Relaxed point defects in NaS4Nb2Cu (P3m1)

Each is one defect in a periodic cell, named by the atoms that it adds and removes. Nearby atoms may have rearranged, and its site needn't be the most stable one. Unless it was free, the lattice is the bulk crystal's, which may come from another functional.

Cu in place of one Nb atom (Cu10Na9Nb17S36, charge +1, atomic moments summing to 0.8 μB), relaxed in r2SCAN:
72
Lattice="10.1898 0 0 5.0949 8.8246 0 0 0 13.7659" pbc="T T T"
S 3.394 1.96 1.972
S 6.799 1.965 1.974
S 10.188 1.962 1.968
S 5.1 4.905 1.976
S 8.491 4.902 1.975
S 11.894 4.907 1.962
S 6.793 7.842 1.968
S 10.196 7.847 1.959
S 13.596 7.849 1.958
Nb 5.087 2.933 3.515
Nb 8.492 2.938 3.534
Nb 11.88 2.941 3.518
Nb 6.792 5.882 3.534
Nb 10.19 5.881 3.516
Nb 13.584 5.885 3.519
Nb 5.096 8.822 3.512
Nb 8.488 8.813 3.518
Nb 11.889 8.818 3.515
S 3.388 1.951 5.144
S 6.775 1.955 5.141
S 5.087 4.886 5.144
S 10.21 1.945 5.156
S 8.517 4.918 5.17
S 11.888 4.916 5.157
S 10.203 7.838 5.156
S 6.79 7.869 5.16
S 13.605 7.86 5.151
Cu 6.802 3.921 6.417
Cu 5.084 6.797 6.445
Cu 1.739 1.03 6.549
Cu 5.066 0.979 6.458
Cu 8.443 1.026 6.454
Cu 3.381 3.893 6.454
Cu 10.212 3.879 6.475
Cu 8.471 6.907 6.475
Cu 11.939 6.888 6.473
S 5.071 0.997 8.644
S 8.395 1.062 8.623
S 3.397 3.889 8.642
S 6.78 3.908 8.608
S 5.112 6.719 8.615
S 1.682 0.976 8.725
S 10.202 3.915 8.663
S 8.48 6.884 8.664
S 11.92 6.883 8.657
Cu 15.157 8.735 9.639
Nb 3.439 0.043 10.223
Nb 6.769 0.073 10.181
Nb 5.104 2.945 10.2
Nb 1.747 2.97 10.225
Nb 8.441 3.009 10.197
Nb 3.444 5.822 10.181
Nb 6.812 5.797 10.194
Nb 10.207 5.9 10.193
S 8.454 1.037 11.741
S 5.123 6.781 11.747
S 11.932 6.889 11.722
S 1.767 1.024 11.795
S 5.112 0.992 11.772
S 3.417 3.926 11.776
S 6.788 3.913 11.798
S 10.195 3.931 11.758
S 8.491 6.869 11.751
Na 5.101 8.823 13.57
Na 3.384 0.02 13.72
Na 6.833 0.024 13.703
Na 1.707 2.922 13.722
Na 5.095 2.941 13.739
Na 8.498 2.92 13.722
Na 3.433 5.9 13.708
Na 6.78 5.894 13.725
Na 10.209 5.898 13.712

Cu in place of one Nb atom (Cu10Na9Nb17S36, charge -1, atomic moments summing to 2.5 μB), loosely relaxed in r2SCAN:
72
Lattice="10.1898 0 0 5.0949 8.8246 0 0 0 13.7659" pbc="T T T"
S 10.176 2.178 1.782
S 8.499 4.955 1.925
S 11.915 4.969 1.944
S 6.888 7.78 1.915
S 3.414 1.961 1.957
S 6.771 1.95 1.98
S 5.088 4.916 2.013
S 10.229 7.847 1.954
S 13.602 7.859 2.059
Cu 0.144 0.188 2.827
Nb 11.888 3.004 3.445
Nb 8.472 3.018 3.45
Nb 6.852 5.841 3.538
Nb 10.197 5.887 3.521
Nb 8.542 8.791 3.507
Nb 5.086 2.937 3.551
Nb 13.535 5.851 3.587
Nb 11.836 8.8 3.575
S 10.173 1.815 4.839
S 3.332 1.938 5.137
S 6.809 7.829 5.08
S 6.835 1.977 5.15
S 11.824 4.846 5.173
S 5.108 4.906 5.161
S 8.566 4.866 5.154
S 10.161 7.821 5.179
S 13.521 7.807 5.236
Cu 5.114 1.026 6.405
Cu 3.427 3.94 6.441
Cu 1.369 0.965 6.516
Cu 10.186 3.317 6.516
Cu 6.791 3.959 6.462
Cu 8.177 6.809 6.497
Cu 11.957 6.845 6.481
Cu 8.952 0.912 6.55
Cu 5.172 7.467 6.593
S 5.092 0.974 8.62
S 3.393 3.914 8.639
S 10.182 3.885 8.643
S 1.699 0.971 8.672
S 8.489 0.974 8.677
S 6.792 3.918 8.653
S 8.481 6.841 8.652
S 11.872 6.841 8.652
S 5.093 6.864 8.678
Nb 0.004 0.001 10.228
Nb 1.704 2.94 10.2
Nb 5.097 2.935 10.187
Nb 8.492 2.938 10.207
Nb 6.795 5.882 10.207
Nb 10.189 5.867 10.184
Nb 13.583 5.883 10.194
Nb 8.504 8.818 10.19
Nb 11.884 8.817 10.187
S 1.715 0.974 11.777
S 5.097 0.972 11.761
S 8.473 0.969 11.779
S 3.405 3.922 11.762
S 6.774 3.914 11.769
S 10.189 3.918 11.762
S 5.083 6.855 11.781
S 8.497 6.852 11.763
S 11.877 6.853 11.76
Na 10.2 0.02 13.722
Na 5.089 2.943 13.73
Na 1.729 2.975 13.679
Na 8.454 2.964 13.672
Na 6.778 5.892 13.704
Na 10.198 5.878 13.698
Na 13.598 5.934 13.743
Na 8.509 8.807 13.712
Na 11.924 8.805 13.743

Cu in place of one Nb atom (Cu10Na9Nb17S36, charge -3, atomic moments summing to 0.8 μB), loosely relaxed in r2SCAN:
72
Lattice="10.1898 0 0 5.0949 8.8246 0 0 0 13.7659" pbc="T T T"
Na 0.016 0.008 0.029
Na 13.603 5.961 0.032
Na 11.95 8.796 0.031
S 10.141 2.158 1.763
S 6.921 7.722 1.849
S 3.417 1.972 1.906
S 6.76 1.955 1.949
S 8.519 4.935 1.885
S 11.903 4.953 1.919
S 10.229 7.846 1.932
S 5.083 4.927 1.991
S 13.665 7.898 2.109
Cu 0.45 0.292 2.919
Nb 1.717 2.974 3.419
Nb 8.42 3.033 3.437
Nb 3.438 0.004 3.463
Nb 6.725 0.004 3.549
Nb 5.078 2.942 3.521
Nb 6.891 5.805 3.503
Nb 10.179 5.865 3.507
Nb 13.507 5.85 3.565
S 10.145 1.844 4.835
S 6.804 7.821 5.04
S 3.329 1.946 5.141
S 6.809 1.991 5.14
S 5.103 4.919 5.128
S 11.813 4.814 5.168
S 8.561 4.866 5.173
S 10.138 7.824 5.164
S 13.477 7.794 5.25
Cu 5.109 1.01 6.401
Cu 3.456 3.95 6.44
Cu 8.949 0.901 6.54
Cu 1.37 0.961 6.497
Cu 10.191 3.312 6.53
Cu 6.718 3.939 6.47
Cu 8.178 6.838 6.493
Cu 11.919 6.799 6.477
Cu 5.168 7.464 6.571
S 5.09 0.974 8.624
S 3.392 3.918 8.644
S 1.693 0.972 8.67
S 8.49 0.972 8.674
S 6.786 3.918 8.66
S 10.179 3.886 8.653
S 8.475 6.844 8.654
S 11.867 6.839 8.654
S 5.091 6.872 8.672
Nb 0.001 0.001 10.234
Nb 1.702 2.939 10.21
Nb 5.09 2.934 10.196
Nb 8.488 2.934 10.215
Nb 6.789 5.884 10.213
Nb 10.186 5.87 10.194
Nb 13.583 5.885 10.202
Nb 8.498 8.819 10.196
Nb 11.883 8.815 10.195
S 1.711 0.974 11.789
S 5.099 0.968 11.769
S 8.473 0.963 11.79
S 3.399 3.927 11.775
S 6.771 3.911 11.773
S 10.184 3.918 11.77
S 5.081 6.856 11.792
S 8.494 6.853 11.767
S 11.879 6.854 11.772
Na 5.086 2.951 13.739
Na 8.446 2.96 13.689
Na 11.903 2.979 13.709
Na 6.785 5.863 13.708
Na 10.196 5.887 13.721
Na 8.522 8.808 13.731

Cu in place of one S atom (Cu10Na9Nb18S35, charge +1), relaxed in r2SCAN:
72
Lattice="10.1898 0 0 5.0949 8.8246 0 0 0 13.7659" pbc="T T T"
S 3.376 1.98 1.922
S 11.868 4.931 1.921
S 10.173 7.869 1.938
S 6.793 1.982 1.956
S 10.165 1.987 1.955
S 5.097 4.94 1.956
S 8.451 4.917 1.971
S 6.763 7.859 1.974
S 13.574 7.885 1.952
Nb 3.37 0.017 3.497
Nb 6.768 0.017 3.504
Nb 10.172 0.044 3.533
Nb 5.072 2.955 3.484
Nb 8.484 2.951 3.541
Nb 11.859 2.965 3.494
Nb 10.161 5.895 3.493
Nb 13.559 5.905 3.486
Nb 6.771 5.908 3.557
S 3.39 1.988 5.056
S 10.228 1.998 5.144
S 5.024 4.884 5.141
S 8.521 4.91 5.126
S 11.876 4.95 5.067
S 10.175 7.856 5.126
S 13.556 7.861 5.146
S 6.748 1.98 5.154
S 6.784 7.961 5.165
Cu 4.944 0.976 6.395
Cu 8.534 1.036 6.358
Cu 6.817 4.016 6.408
Cu 5.143 6.835 6.353
Cu 8.355 6.818 6.392
Cu 11.855 6.82 6.418
Cu 3.015 3.726 6.453
Cu 10.671 1.804 7.672
Cu 6.745 8.455 7.74
Cu 2.9 1.68 7.979
S 10.165 3.924 8.545
S 5.091 0.983 8.575
S 8.472 1.002 8.562
S 6.777 3.942 8.601
S 3.369 3.971 8.587
S 5.085 6.878 8.563
S 8.476 6.864 8.585
S 11.863 6.875 8.598
Nb 6.781 0.009 10.139
Nb 10.191 0.032 10.12
Nb 5.061 2.95 10.136
Nb 8.509 2.958 10.134
Nb 6.782 5.922 10.144
Nb 10.185 5.879 10.143
Nb 13.563 5.922 10.144
Nb 11.837 2.996 10.152
Nb 8.48 8.815 10.154
S 1.68 1.003 11.644
S 5.071 0.989 11.715
S 8.491 0.987 11.701
S 3.37 3.942 11.717
S 6.777 3.937 11.689
S 10.172 3.937 11.74
S 5.077 6.908 11.704
S 8.486 6.874 11.722
S 11.864 6.877 11.717
Na 3.362 0.022 13.683
Na 6.78 0.022 13.693
Na 10.187 0.033 13.69
Na 11.873 2.947 13.683
Na 5.085 2.967 13.692
Na 8.465 2.96 13.699
Na 6.773 5.903 13.696
Na 10.167 5.901 13.707
Na 13.577 5.913 13.694

Cu in place of one S atom (Cu10Na9Nb18S35, charge -1, atomic moments summing to 1.6 μB), loosely relaxed in r2SCAN:
72
Lattice="10.1898 0 0 5.0949 8.8246 0 0 0 13.7659" pbc="T T T"
S 4.967 4.926 1.844
S 8.471 4.903 1.842
S 6.73 1.913 1.884
S 3.31 1.966 1.865
S 10.138 1.953 1.877
S 11.818 4.936 1.943
S 6.722 7.848 1.854
S 10.142 7.848 1.952
S 13.49 7.844 1.965
Nb 8.417 2.949 3.412
Nb 5.032 2.967 3.393
Nb 6.717 5.825 3.369
Nb 8.408 8.824 3.449
Nb 6.716 0.008 3.546
Nb 11.809 2.953 3.455
Nb 10.105 5.878 3.506
Nb 13.51 5.883 3.529
Nb 15.218 8.815 3.458
S 6.732 7.681 4.937
S 3.399 2.037 4.956
S 10.049 2.016 5.012
S 6.71 2.072 5.027
S 5.067 4.882 4.994
S 8.382 4.877 4.988
S 11.779 4.891 5.128
S 10.019 7.867 5.142
S 13.588 7.886 5.15
Cu 1.571 0.847 5.958
Cu 11.894 6.893 6.384
Cu 5.946 0.591 6.534
Cu 6.733 4.145 6.464
Cu 11.034 3.23 6.702
Cu 3.16 2.31 7.206
Cu 6.643 7.447 7.247
Cu 14.71 8.666 7.172
Cu 8.694 8.712 7.285
Cu 1.458 0.997 8.319
S 5.124 0.995 8.594
S 8.387 0.987 8.611
S 3.369 3.938 8.635
S 6.749 3.924 8.627
S 10.167 3.861 8.626
S 4.96 6.805 8.593
S 8.46 6.821 8.561
S 11.833 6.84 8.608
Nb 3.322 0.01 10.136
Nb 6.735 5.914 10.148
Nb 8.471 2.917 10.161
Nb 11.877 2.925 10.195
Nb 5.05 2.951 10.178
Nb 10.157 5.86 10.152
Nb 13.515 5.865 10.189
Nb 11.853 8.802 10.185
Nb 15.196 8.787 10.181
S 1.632 0.942 11.694
S 5.016 0.96 11.723
S 6.761 3.936 11.717
S 10.149 3.905 11.746
S 11.81 6.838 11.749
S 8.448 6.877 11.705
S 8.427 0.967 11.766
S 3.351 3.907 11.776
S 5.027 6.839 11.755
Na 3.327 0 13.68
Na 5.052 2.928 13.673
Na 8.434 2.928 13.679
Na 11.826 2.928 13.683
Na 6.739 5.884 13.665
Na 10.132 5.886 13.683
Na 13.498 5.892 13.695
Na 11.812 8.804 13.69
Na 15.219 8.814 13.688

Cu in place of one S atom (Cu10Na9Nb18S35, charge -3), relaxed in r2SCAN:
72
Lattice="10.1898 0 0 5.0949 8.8246 0 0 0 13.7659" pbc="T T T"
Na 10.191 0.03 0.014
Na 8.52 2.928 0.014
Na 11.861 2.926 0.014
S 3.369 1.953 1.936
S 6.821 1.952 1.936
S 5.088 4.897 1.891
S 8.507 4.891 1.941
S 11.867 4.877 1.941
S 10.187 7.839 1.936
S 6.798 7.86 1.933
S 13.585 7.863 1.93
S 10.187 1.961 2.109
Nb 6.793 5.878 3.449
Nb 3.39 0.004 3.498
Nb 5.09 2.932 3.453
Nb 10.188 5.865 3.502
Nb 13.576 5.875 3.453
Nb 11.882 8.816 3.496
Nb 1.724 2.947 3.615
Nb 8.447 2.972 3.601
Nb 5.094 8.76 3.582
S 6.729 1.978 5.14
S 5.101 4.907 5.092
S 8.443 4.978 5.138
S 6.826 7.774 5.122
S 10.191 7.839 5.116
S 13.571 7.78 5.132
Cu 10.173 1.927 5.187
S 3.477 1.989 5.153
S 11.945 4.952 5.154
Cu 10.169 3.929 6.349
Cu 8.439 0.949 6.388
Cu 1.741 0.961 6.361
Cu 5.086 0.933 6.508
Cu 3.407 3.93 6.482
Cu 6.8 3.918 6.468
Cu 5.108 6.872 6.469
Cu 8.502 6.893 6.514
Cu 11.872 6.875 6.507
S 1.703 0.979 8.606
S 8.489 0.98 8.616
S 10.188 3.928 8.603
S 5.097 0.978 8.681
S 3.404 3.928 8.661
S 6.79 3.927 8.655
S 5.096 6.86 8.655
S 8.498 6.87 8.685
S 11.885 6.868 8.68
Nb 0.009 0.014 10.182
Nb 3.394 0.017 10.211
Nb 6.81 0.013 10.21
Nb 8.506 2.946 10.182
Nb 11.884 2.943 10.18
Nb 5.102 2.952 10.212
Nb 3.406 5.888 10.212
Nb 6.797 5.889 10.212
Nb 10.199 5.878 10.211
S 1.685 0.991 11.769
S 5.097 0.983 11.784
S 8.509 0.991 11.769
S 3.384 3.915 11.78
S 6.807 3.916 11.779
S 10.191 3.908 11.767
S 5.096 6.879 11.78
S 8.492 6.865 11.784
S 11.891 6.864 11.785
Na 3.396 0.004 13.739
Na 6.797 0.004 13.739
Na 5.095 2.927 13.742
Na 6.801 5.886 13.739
Na 10.191 5.877 13.741
Na 13.572 5.886 13.742

Cu in place of one S atom (Cu10Na9Nb18S35, charge -2, atomic moments summing to 0.8 μB), loosely relaxed in r2SCAN:
72
Lattice="10.1898 0 0 5.0949 8.8246 0 0 0 13.7659" pbc="T T T"
S 3.316 1.959 1.84
S 4.973 4.931 1.817
S 8.477 4.899 1.82
S 6.729 7.848 1.839
S 6.744 1.902 1.853
S 10.145 1.944 1.862
S 11.824 4.931 1.928
S 10.147 7.839 1.933
S 13.502 7.836 1.951
Nb 6.729 5.822 3.34
Nb 8.421 2.946 3.384
Nb 11.819 2.948 3.436
Nb 5.052 2.965 3.35
Nb 8.417 8.818 3.433
Nb 15.226 8.807 3.45
Nb 6.724 0 3.52
Nb 10.111 5.868 3.49
Nb 13.518 5.876 3.512
S 3.425 2.039 4.909
S 6.743 7.664 4.923
S 10.047 2.013 4.986
S 6.712 2.06 5.007
S 5.084 4.869 4.969
S 8.379 4.866 4.974
S 11.785 4.883 5.115
S 10.041 7.861 5.121
S 13.583 7.878 5.141
Cu 1.58 0.84 5.955
Cu 11.879 6.892 6.384
Cu 5.885 0.613 6.539
Cu 6.721 4.129 6.466
Cu 11.009 3.17 6.727
Cu 3.178 2.368 7.124
Cu 14.73 8.733 7.142
Cu 6.624 7.481 7.264
Cu 8.637 8.777 7.348
Cu 1.474 1.049 8.326
S 5.109 0.995 8.618
S 8.394 0.985 8.623
S 6.742 3.924 8.636
S 4.959 6.827 8.603
S 8.447 6.846 8.584
S 11.828 6.836 8.613
S 10.186 3.838 8.653
S 3.334 3.896 8.668
Nb 3.315 0.019 10.184
Nb 5.045 2.947 10.2
Nb 8.467 2.915 10.182
Nb 6.725 5.917 10.16
Nb 10.152 5.859 10.165
Nb 13.509 5.86 10.198
Nb 11.85 8.795 10.199
Nb 15.205 8.805 10.207
Nb 11.859 2.915 10.262
S 1.625 0.935 11.748
S 6.757 3.938 11.73
S 8.445 6.871 11.725
S 5.026 0.959 11.752
S 8.424 0.962 11.78
S 3.354 3.914 11.805
S 10.133 3.915 11.779
S 5.017 6.844 11.762
S 11.811 6.835 11.759
Na 5.06 2.928 13.671
Na 8.435 2.924 13.674
Na 11.826 2.932 13.687
Na 6.74 5.887 13.653
Na 10.134 5.89 13.684
Na 13.499 5.895 13.691
Na 8.431 8.818 13.682
Na 11.82 8.794 13.689
Na 15.214 8.807 13.691

Nb in place of one Na atom (Cu9Na8Nb19S36, charge -2), relaxed in r2SCAN:
72
Lattice="10.1898 0 0 5.0949 8.8246 0 0 0 13.7659" pbc="T T T"
Nb 0.019 0.001 0.056
S 10.192 1.91 1.808
S 6.753 7.859 1.819
S 13.602 7.85 1.816
S 3.405 1.96 1.924
S 6.78 1.957 1.919
S 5.088 4.88 1.92
S 8.481 4.895 1.934
S 11.88 4.897 1.927
S 10.182 7.843 1.919
Nb 0.005 0.003 3.411
Nb 6.798 0.009 3.46
Nb 1.676 2.896 3.452
Nb 5.1 2.94 3.49
Nb 8.492 2.881 3.458
Nb 3.417 5.871 3.466
Nb 6.745 5.898 3.464
Nb 10.179 5.884 3.477
Nb 8.456 8.818 3.46
S 3.39 1.947 5.139
S 6.799 1.942 5.148
S 10.194 1.925 5.092
S 8.484 4.891 5.105
S 11.894 4.883 5.108
S 6.761 7.861 5.102
S 10.186 7.856 5.119
S 13.614 7.855 5.09
S 5.088 4.918 5.156
Cu 1.679 0.957 6.519
Cu 5.084 0.991 6.509
Cu 8.523 0.951 6.509
Cu 3.393 3.907 6.505
Cu 6.8 3.928 6.494
Cu 10.182 3.919 6.463
Cu 5.085 6.908 6.519
Cu 8.485 6.857 6.465
Cu 11.908 6.867 6.456
S 1.7 0.982 8.704
S 5.098 0.977 8.697
S 8.503 0.979 8.699
S 3.4 3.926 8.697
S 6.799 3.928 8.691
S 10.196 3.91 8.665
S 5.099 6.869 8.707
S 8.484 6.874 8.667
S 11.907 6.87 8.661
Nb 0.007 0.007 10.249
Nb 6.817 0 10.24
Nb 5.108 2.945 10.236
Nb 8.512 2.941 10.238
Nb 11.884 2.944 10.24
Nb 6.801 5.91 10.245
Nb 10.199 5.891 10.207
Nb 13.598 5.91 10.247
Nb 8.488 8.822 10.245
S 5.101 0.975 11.804
S 3.401 3.926 11.8
S 6.802 3.927 11.801
S 10.192 3.943 11.79
S 8.506 6.858 11.795
S 11.877 6.858 11.792
S 1.662 0.964 11.868
S 8.54 0.963 11.87
S 5.096 6.924 11.876
Na 3.375 0.003 13.717
Na 1.698 2.923 13.716
Na 5.1 2.937 13.716
Na 8.501 2.924 13.718
Na 6.782 5.897 13.721
Na 10.187 5.881 13.73
Na 13.594 5.9 13.721
Na 11.912 8.822 13.716

Nb in place of one Na atom (Cu9Na8Nb19S36, charge -1, atomic moments summing to 0.8 μB), relaxed in r2SCAN:
72
Lattice="10.1898 0 0 5.0949 8.8246 0 0 0 13.7659" pbc="T T T"
Nb 0.009 0.005 0.031
S 10.194 1.904 1.826
S 13.617 7.85 1.838
S 6.744 7.859 1.833
S 3.406 1.961 1.931
S 6.782 1.96 1.931
S 5.091 4.885 1.934
S 8.49 4.898 1.936
S 11.879 4.897 1.932
S 10.184 7.846 1.928
Nb 10.186 0.001 3.441
Nb 3.371 0.001 3.472
Nb 6.8 0.005 3.471
Nb 1.685 2.902 3.46
Nb 5.092 2.936 3.501
Nb 8.491 2.899 3.465
Nb 3.404 5.876 3.469
Nb 6.766 5.884 3.469
Nb 10.182 5.886 3.485
S 6.801 1.946 5.14
S 10.194 1.938 5.093
S 3.391 1.951 5.141
S 5.09 4.918 5.141
S 8.489 4.89 5.113
S 11.893 4.886 5.114
S 13.606 7.85 5.09
S 6.773 7.852 5.093
S 10.189 7.863 5.124
Cu 1.681 0.954 6.51
Cu 5.088 0.997 6.511
Cu 8.524 0.953 6.505
Cu 3.396 3.914 6.503
Cu 6.796 3.928 6.494
Cu 10.185 3.925 6.47
Cu 5.091 6.907 6.51
Cu 8.492 6.856 6.466
Cu 11.904 6.866 6.461
S 1.698 0.98 8.696
S 5.096 0.978 8.697
S 8.497 0.979 8.694
S 3.4 3.924 8.694
S 6.793 3.925 8.688
S 10.193 3.908 8.667
S 5.097 6.868 8.698
S 8.481 6.871 8.666
S 11.904 6.868 8.662
Nb 0.006 0.007 10.238
Nb 5.104 2.943 10.235
Nb 8.508 2.942 10.236
Nb 11.885 2.943 10.238
Nb 6.8 5.907 10.239
Nb 10.198 5.891 10.207
Nb 13.595 5.908 10.241
Nb 8.487 8.819 10.241
Nb 11.908 8.82 10.236
S 5.099 0.973 11.8
S 3.399 3.926 11.797
S 6.798 3.925 11.798
S 10.19 3.938 11.786
S 8.504 6.855 11.791
S 11.878 6.857 11.789
S 1.66 0.96 11.86
S 8.536 0.959 11.861
S 5.095 6.922 11.865
Na 3.379 0.001 13.715
Na 1.696 2.925 13.711
Na 5.098 2.936 13.711
Na 8.501 2.927 13.713
Na 3.407 5.897 13.716
Na 6.782 5.895 13.716
Na 10.19 5.884 13.721
Na 11.907 8.821 13.715

Nb in place of one Na atom (Cu9Na8Nb19S36, charge +1, atomic moments summing to 2.4 μB), loosely relaxed in r2SCAN:
72
Lattice="10.1898 0 0 5.0949 8.8246 0 0 0 13.7659" pbc="T T T"
S 10.19 1.94 1.873
S 3.411 1.969 1.941
S 6.78 1.97 1.941
S 5.096 4.886 1.942
S 8.497 4.906 1.944
S 11.885 4.906 1.947
S 10.189 7.842 1.947
S 6.775 7.853 1.873
S 13.6 7.852 1.873
Nb 3.386 0.006 3.48
Nb 6.795 0.007 3.481
Nb 1.701 2.925 3.477
Nb 5.09 2.936 3.51
Nb 8.482 2.926 3.478
Nb 3.407 5.878 3.481
Nb 6.778 5.877 3.479
Nb 10.187 5.879 3.5
Nb 15.281 8.82 3.46
S 10.194 1.949 5.09
S 3.382 1.951 5.135
S 6.812 1.951 5.134
S 5.099 4.923 5.135
S 8.487 4.896 5.119
S 11.901 4.895 5.119
S 6.785 7.85 5.093
S 10.194 7.857 5.121
S 13.602 7.852 5.093
Cu 1.672 0.964 6.495
Cu 5.097 0.989 6.485
Cu 8.526 0.97 6.494
Cu 3.41 3.924 6.486
Cu 6.796 3.918 6.484
Cu 10.195 3.914 6.462
Cu 5.1 6.895 6.495
Cu 8.493 6.868 6.46
Cu 11.901 6.865 6.458
S 1.692 0.977 8.681
S 5.094 0.974 8.671
S 8.498 0.978 8.681
S 3.392 3.923 8.672
S 6.797 3.925 8.671
S 10.189 3.912 8.652
S 5.095 6.87 8.682
S 8.483 6.867 8.652
S 11.896 6.867 8.65
Nb 0.006 0.006 10.217
Nb 5.101 2.946 10.209
Nb 8.512 2.947 10.215
Nb 11.876 2.946 10.214
Nb 6.807 5.901 10.216
Nb 10.196 5.888 10.194
Nb 13.584 5.903 10.215
Nb 8.488 8.814 10.215
Nb 11.903 8.815 10.214
S 1.676 0.967 11.842
S 5.096 0.977 11.766
S 8.518 0.965 11.841
S 3.396 3.921 11.766
S 6.794 3.921 11.772
S 10.189 3.936 11.774
S 5.096 6.895 11.838
S 8.504 6.854 11.774
S 11.876 6.855 11.771
Na 5.095 2.94 13.684
Na 8.482 2.964 13.698
Na 11.899 2.965 13.697
Na 6.808 5.862 13.698
Na 10.192 5.884 13.703
Na 13.573 5.863 13.697
Nb 5.098 8.823 13.697
Na 8.517 8.822 13.697
Na 11.865 8.821 13.697

Nb in place of one Cu atom (Cu8Na9Nb19S36, charge -2), loosely relaxed in r2SCAN:
72
Lattice="10.1898 0 0 5.0949 8.8246 0 0 0 13.7659" pbc="T T T"
S 3.405 1.947 1.841
S 6.8 1.892 1.821
S 10.23 1.944 1.815
S 5.079 4.904 1.809
S 8.534 4.903 1.8
S 6.819 7.863 1.813
S 11.896 4.906 1.888
S 10.213 7.816 1.908
S 13.592 7.826 1.899
Nb 8.465 2.946 3.34
Nb 6.814 5.83 3.341
Nb 3.393 0.003 3.411
Nb 1.717 2.917 3.406
Nb 5.146 2.943 3.368
Nb 10.189 5.845 3.45
Nb 3.418 5.85 3.439
Nb 5.131 8.821 3.401
Nb 11.899 8.811 3.454
S 10.084 2.03 4.89
S 6.813 7.703 4.895
S 3.557 2.037 4.977
S 6.821 1.996 4.988
S 5.171 4.87 4.974
S 8.453 4.852 4.97
S 11.928 4.903 5.02
S 10.214 7.81 5.045
S 13.612 7.794 5.05
Nb 1.726 1.02 6.143
Cu 6.819 3.911 6.477
Cu 11.914 7.379 6.545
Cu 4.402 0.699 6.68
Cu 2.737 3.48 6.676
Cu 5.42 7.609 6.744
Cu 9.287 0.905 6.757
Cu 10.499 3.201 6.785
Cu 8.003 7.595 6.835
S 1.689 0.974 8.7
S 5.091 0.973 8.727
S 3.382 3.923 8.715
S 6.791 3.917 8.675
S 5.087 6.851 8.742
S 11.881 6.879 8.675
S 8.473 0.982 8.752
S 10.166 3.934 8.767
S 8.492 6.827 8.766
Nb 5.095 2.945 10.239
Nb 13.574 5.887 10.243
Nb 3.397 -0.001 10.279
Nb 10.189 0.001 10.282
Nb 8.479 2.947 10.27
Nb 11.889 2.948 10.276
Nb 6.789 5.872 10.266
Nb 10.205 5.895 10.266
Nb 11.882 8.821 10.259
S 1.697 0.979 11.826
S 5.094 0.986 11.821
S 8.477 0.974 11.832
S 3.401 3.925 11.814
S 6.776 3.913 11.816
S 10.185 3.927 11.835
S 5.078 6.847 11.825
S 8.493 6.854 11.835
S 11.891 6.862 11.816
Na 1.715 2.943 13.694
Na 5.095 2.93 13.69
Na 8.494 2.926 13.689
Na 6.794 5.882 13.687
Na 10.212 5.888 13.703
Na 13.573 5.881 13.702
Na 5.094 8.81 13.693
Na 8.513 8.823 13.698
Na 11.889 8.794 13.703

Nb in place of one Cu atom (Cu8Na9Nb19S36, charge -4), loosely relaxed in r2SCAN:
72
Lattice="10.1898 0 0 5.0949 8.8246 0 0 0 13.7659" pbc="T T T"
S 6.823 1.942 1.808
S 3.431 1.977 1.819
S 10.249 1.973 1.783
S 5.097 4.924 1.806
S 8.554 4.938 1.782
S 11.916 4.94 1.84
S 6.836 7.88 1.781
S 13.61 7.847 1.859
S 10.242 7.854 1.85
Nb 8.501 2.985 3.323
Nb 6.836 5.862 3.328
Nb 0.045 0.018 3.365
Nb 3.449 0.008 3.368
Nb 6.833 0.017 3.428
Nb 1.737 2.985 3.365
Nb 5.154 2.965 3.367
Nb 3.426 5.887 3.422
Nb 10.223 5.902 3.42
S 10.144 2.066 4.837
S 6.856 7.752 4.833
S 3.515 2.038 4.956
S 6.856 2.03 4.974
S 5.189 4.902 4.969
S 8.488 4.895 4.964
S 11.938 4.953 5.035
S 13.607 7.827 5.044
S 10.273 7.877 5.038
Nb 1.649 0.952 6.197
Cu 6.851 3.973 6.47
Cu 11.905 6.887 6.471
Cu 4.279 0.553 6.698
Cu 2.78 3.315 6.742
Cu 9.243 1.012 6.76
Cu 10.526 3.193 6.8
Cu 5.275 7.641 6.756
Cu 7.827 7.482 6.866
S 1.667 0.959 8.727
S 5.075 0.958 8.719
S 3.383 3.917 8.74
S 6.789 3.915 8.679
S 11.871 6.851 8.686
S 8.459 0.968 8.769
S 10.17 3.923 8.782
S 5.064 6.838 8.762
S 8.479 6.822 8.784
Nb 5.101 2.933 10.25
Nb 8.473 2.94 10.282
Nb 11.882 2.937 10.3
Nb 6.777 5.864 10.284
Nb 10.2 5.884 10.287
Nb 13.562 5.877 10.273
Nb 8.483 8.819 10.294
Nb 11.865 8.808 10.269
Nb 15.265 8.811 10.305
S 1.687 0.971 11.845
S 5.093 0.98 11.835
S 8.46 0.972 11.848
S 3.409 3.913 11.836
S 6.776 3.908 11.83
S 5.071 6.839 11.849
S 11.882 6.86 11.836
S 10.18 3.921 11.852
S 8.485 6.851 11.852
Na 3.427 0.009 13.702
Na 5.112 2.939 13.703
Na 8.506 2.944 13.698
Na 1.727 2.957 13.699
Na 6.798 5.889 13.695
Na 10.22 5.903 13.705
Na 13.578 5.89 13.712
Na 5.092 8.82 13.699
Na 11.9 8.811 13.714
